Relaxed structures from a DFT study of an interstitial N2 molecule in amorphous In-Ga oxide (In:Ga = 1:5)

They can include metastable forms and reference structures, such as a clean host or a free molecule. Learned potentials proposed many of the starting structures, and made any amorphous part.

A periodic cell (Ga60In12N2O108), relaxed in r2SCAN:
182
Lattice="13.1346 0 0 0 13.1346 0 0 0 13.1346" pbc="T T T"
O 9.349 1.835 0.183
O 6.654 9.59 0.179
Ga 0.597 6.524 0.416
O 1.125 12.548 0.429
Ga 2.206 9.42 0.56
Ga 10.472 7.526 0.69
O 9.369 9.055 0.718
O 11.719 10.799 0.67
O 7.677 4.601 0.922
Ga 0.044 3.375 1.144
O 8.751 11.579 1.063
Ga 3.147 2.13 1.182
O 4.598 7.32 1.172
O 1.847 7.702 1.207
O 6.859 0.7 1.352
In 6.394 2.952 1.545
O 0.183 5.176 1.59
O 3.51 0.389 1.809
Ga 10.008 2.267 1.805
Ga 5.211 12.811 1.837
N 11.967 0.109 1.892
O 1.489 2.457 1.941
O 4.357 3.262 1.929
In 5.564 9.05 1.884
O 9.966 6.314 2.017
Ga 2.056 12.37 1.975
O 11.701 2.853 2.057
O 2.322 10.508 2.12
O 11.671 8.168 2.185
Ga 8.208 12.865 2.238
Ga 8.635 10.126 2.276
Ga 8.636 5.147 2.383
Ga 11.776 9.991 2.35
O 5.379 11.056 2.434
Ga 3.216 7.198 2.544
O 2.711 5.464 2.921
O 7.482 8.792 2.853
N 11.93 12.958 2.947
O 9.444 0.862 2.959
O 9.378 3.594 2.969
O 10.204 10.424 3.264
O 1.433 0.021 3.515
Ga 3.884 4.141 3.534
Ga 10.915 7.113 3.47
O 4.413 8.36 3.482
O 13.028 10.418 3.518
O 6.62 3.078 3.633
In 0.762 5.32 3.646
O 7.851 11.571 3.552
O 5.592 0.165 3.681
Ga 1.56 9.778 3.677
Ga 1.369 1.954 3.755
O 7.725 5.902 3.787
O 1.837 7.962 3.902
O 11.89 5.754 4.14
Ga 6.095 11.556 4.136
In 11.128 3.802 4.15
O 0.167 3.343 4.293
Ga 7.97 7.701 4.293
O 2.971 2.744 4.362
O 4.938 5.22 4.493
Ga 6.619 4.664 4.648
O 9.766 7.973 4.578
Ga 9.806 0.769 4.812
In 6.238 1.512 5.125
O 11.196 1.907 5.108
Ga 10.105 10.544 5.097
Ga 4.989 8.623 5.202
O 5.084 10.508 5.334
O 1.869 10.636 5.302
Ga 1.54 12.532 5.294
O 1.167 1.335 5.63
O 8.304 1.579 5.559
O 1.25 5.84 5.592
O 6.682 7.974 5.56
Ga 2.092 7.461 5.69
O 9.827 12.303 5.683
O 9.784 4.423 5.808
O 11.541 9.652 5.948
O 3.273 13.112 5.928
Ga 3.095 1.96 6.09
Ga 12.787 2.332 6.089
O 6.353 12.602 6.131
O 3.818 7.682 6.228
O 13.075 12.026 6.207
O 8.72 9.959 6.268
O 4.855 2.416 6.384
O 7.126 4.144 6.374
Ga 0.217 10.136 6.37
Ga 8.694 3.118 6.501
Ga 4.598 11.97 6.472
Ga 10.581 8.319 6.79
O 1.104 8.491 6.838
O 12.305 3.937 6.904
Ga 13.068 5.642 6.889
O 11.592 6.734 6.928
O 9.1 7.194 6.979
In 8.137 11.861 6.991
Ga 10.081 5.639 7.158
O 3.823 5.178 7.434
In 7.54 8.436 7.499
O 2.198 2.839 7.555
O 12.485 1.467 7.753
In 5.542 4.009 7.778
Ga 12.814 12.804 7.827
Ga 4.362 6.975 7.936
O 9.473 2.392 8.005
O 5.518 8.588 8.045
O 4.354 11.403 8.194
O 6.661 1.888 8.262
Ga 2.344 4.577 8.298
O 0.949 5.723 8.335
O 0.144 10.157 8.32
O 10.395 9.199 8.555
O 1.368 12.87 8.553
In 11.433 3.027 8.726
O 5.865 6.012 8.662
Ga 1.499 8.777 8.711
O 7.349 10.49 8.71
O 3.63 0.754 8.803
Ga 1.941 1.514 8.819
O 10.148 4.879 8.821
O 8.516 12.783 8.813
Ga 5.51 10.166 8.931
O 11.483 12.137 8.915
Ga 8.264 1.469 9.025
O 2.933 7.5 8.983
Ga 11.726 10.314 9.234
Ga 5.188 1.532 9.307
Ga 2.852 11.99 9.31
O 8.098 7.525 9.434
O 2.509 10.121 9.684
O 4.976 3.322 9.765
Ga 9.637 8.3 10.015
Ga 6.785 6.472 10.145
O 12.331 4.261 10.228
O 2.381 4.667 10.165
O 0.71 7.885 10.184
Ga 8.24 11.444 10.151
O 1.093 2.172 10.254
Ga 10.916 5.385 10.431
O 10.981 1.73 10.476
Ga 2.056 6.522 10.487
Ga 11.195 13.053 10.512
O 10.999 7.201 10.562
O 5.107 10.108 10.697
O 5.474 0.579 10.818
O 8.248 1.796 10.834
O 7.17 4.864 11.03
O 11.635 9.879 11.033
Ga 0.841 3.965 11.075
Ga 3.418 9.349 11.097
O 9.777 12.078 11.114
O 2.638 12.571 11.071
O 8.77 9.513 11.185
Ga 5.542 3.87 11.44
Ga 12.542 8.296 11.376
O 12.658 12.667 11.548
O 3.279 7.557 11.566
O 7.209 11.822 11.608
Ga 9.768 2.484 11.655
O 9.909 4.356 11.75
O 6.29 7.417 11.697
Ga 4.027 0.264 11.895
In 1.1 0.928 11.953
O 1.034 5.736 11.968
In 7.075 0.724 12.242
Ga 5.735 10.837 12.297
O 4.548 5.02 12.367
Ga 8.344 5.16 12.412
Ga 7.792 8.411 12.44
O 3.068 1.708 12.549
O 0.853 9.685 12.474
O 0.339 2.884 12.573
Ga 4.673 6.782 12.55
O 8.934 6.903 12.607
In 9.964 10.727 12.65
O 6.099 2.572 12.663
Ga 0.008 11.299 12.715
O 12.134 7.365 12.927
O 3.753 9.913 12.853
O 5.074 12.402 13.079

A periodic cell (Ga60In12N2O108), relaxed in HSE06:
182
Lattice="13.1346 0 0 0 13.1346 0 0 0 13.1346" pbc="T T T"
O 9.368 1.839 0.18
O 6.642 9.584 0.167
Ga 0.595 6.514 0.415
O 1.114 12.56 0.437
Ga 2.185 9.42 0.56
Ga 10.467 7.525 0.688
O 9.367 9.054 0.718
O 11.693 10.811 0.68
O 7.684 4.589 0.917
Ga 0.049 3.365 1.144
O 8.748 11.569 1.062
Ga 3.143 2.118 1.193
O 4.586 7.339 1.161
O 1.838 7.699 1.204
O 6.85 0.692 1.338
In 6.381 2.963 1.539
O 0.198 5.163 1.587
O 3.513 0.379 1.811
Ga 10.015 2.258 1.805
Ga 5.209 12.798 1.829
N 11.967 0.093 1.941
O 1.492 2.455 1.95
O 4.351 3.254 1.934
In 5.56 9.052 1.876
O 11.707 2.84 2.048
O 9.963 6.303 2.003
Ga 2.049 12.376 1.978
O 2.295 10.515 2.115
O 11.649 8.169 2.182
Ga 8.2 12.86 2.225
Ga 8.63 10.121 2.277
Ga 8.639 5.137 2.375
Ga 11.749 9.987 2.353
O 5.364 11.048 2.431
Ga 3.212 7.206 2.542
O 7.468 8.79 2.833
O 2.702 5.476 2.935
O 9.432 0.857 2.952
O 9.397 3.595 2.958
N 11.925 12.952 2.993
O 10.185 10.413 3.281
O 1.437 0.028 3.521
Ga 3.868 4.143 3.529
Ga 10.897 7.105 3.46
O 4.438 8.34 3.477
O 13.006 10.401 3.514
O 7.83 11.565 3.53
O 6.632 3.066 3.616
In 0.752 5.307 3.641
O 5.598 0.157 3.675
Ga 1.542 9.791 3.673
Ga 1.366 1.957 3.764
O 7.712 5.888 3.768
O 1.863 7.991 3.901
In 11.126 3.799 4.144
O 11.881 5.742 4.111
Ga 6.084 11.548 4.125
O 0.158 3.342 4.285
Ga 7.954 7.689 4.262
O 2.962 2.749 4.369
O 4.941 5.194 4.482
O 9.739 7.959 4.548
Ga 6.617 4.646 4.635
Ga 9.793 0.768 4.806
In 6.241 1.504 5.107
O 11.182 1.909 5.099
Ga 10.088 10.528 5.114
Ga 4.995 8.621 5.198
O 5.079 10.511 5.328
O 1.848 10.649 5.293
Ga 1.536 12.541 5.3
O 6.693 7.986 5.549
O 1.16 1.342 5.633
O 8.298 1.588 5.554
O 1.232 5.87 5.569
Ga 2.097 7.477 5.684
O 9.8 12.299 5.67
O 9.788 4.423 5.809
O 3.269 13.115 5.935
O 11.534 9.652 5.965
Ga 3.108 1.961 6.09
Ga 12.769 2.319 6.085
O 6.349 12.6 6.132
O 3.825 7.682 6.226
O 13.083 12.032 6.229
O 8.703 9.979 6.293
O 4.872 2.409 6.365
O 7.125 4.145 6.365
Ga 0.218 10.145 6.381
Ga 8.691 3.123 6.496
Ga 4.598 11.97 6.472
O 1.123 8.51 6.837
O 12.311 3.927 6.9
Ga 13.081 5.625 6.88
O 11.612 6.724 6.923
Ga 10.632 8.319 6.855
O 9.138 7.219 6.994
In 8.127 11.875 6.991
Ga 10.092 5.645 7.146
O 3.839 5.17 7.443
In 7.558 8.443 7.48
O 2.231 2.825 7.569
O 12.459 1.466 7.748
In 5.551 4.008 7.772
Ga 12.824 12.817 7.842
Ga 4.37 6.975 7.934
O 9.462 2.414 8.009
O 5.545 8.59 8.042
O 4.353 11.392 8.188
O 6.659 1.899 8.281
Ga 2.361 4.571 8.303
O 0.963 5.705 8.317
O 0.144 10.144 8.327
O 10.419 9.201 8.58
O 1.381 12.88 8.554
In 11.428 3.029 8.72
O 5.869 6.013 8.66
Ga 1.506 8.771 8.714
O 7.347 10.518 8.724
O 3.652 0.745 8.818
Ga 1.974 1.511 8.839
O 10.168 4.885 8.806
O 8.523 12.8 8.799
Ga 5.519 10.165 8.93
O 11.511 12.14 8.938
Ga 8.266 1.481 9.026
O 2.934 7.492 8.975
Ga 5.194 1.541 9.326
Ga 11.743 10.322 9.257
Ga 2.854 11.982 9.311
O 8.103 7.541 9.424
O 2.517 10.114 9.684
O 4.989 3.333 9.764
Ga 9.64 8.302 10.028
Ga 6.795 6.484 10.133
Ga 8.239 11.475 10.141
O 12.327 4.246 10.227
O 2.373 4.669 10.165
O 0.716 7.884 10.193
O 1.115 2.166 10.264
Ga 10.919 5.38 10.424
O 10.967 1.728 10.469
Ga 2.061 6.521 10.489
Ga 11.194 13.056 10.525
O 10.995 7.192 10.57
O 5.107 10.118 10.695
O 5.466 0.6 10.844
O 8.254 1.787 10.838
O 7.174 4.881 11.028
O 11.634 9.867 11.041
Ga 0.839 3.962 11.074
Ga 3.425 9.348 11.098
O 9.787 12.054 11.102
O 2.635 12.575 11.064
O 8.773 9.502 11.2
Ga 5.553 3.885 11.437
Ga 12.55 8.298 11.388
O 3.296 7.554 11.545
O 7.215 11.85 11.602
O 12.649 12.68 11.57
Ga 9.769 2.486 11.654
O 9.9 4.356 11.735
O 6.294 7.416 11.689
Ga 4.018 0.25 11.903
In 1.099 0.928 11.957
O 1.034 5.735 11.966
In 7.067 0.744 12.241
Ga 5.758 10.846 12.283
O 4.567 5.027 12.374
Ga 8.344 5.162 12.411
Ga 7.79 8.408 12.439
Ga 4.678 6.788 12.546
O 0.819 9.695 12.496
O 3.062 1.686 12.566
O 0.35 2.88 12.574
O 8.927 6.902 12.615
O 6.117 2.591 12.664
In 9.949 10.723 12.652
Ga 13.123 11.313 12.74
O 3.721 9.907 12.846
O 12.134 7.36 12.931
O 5.063 12.382 13.076
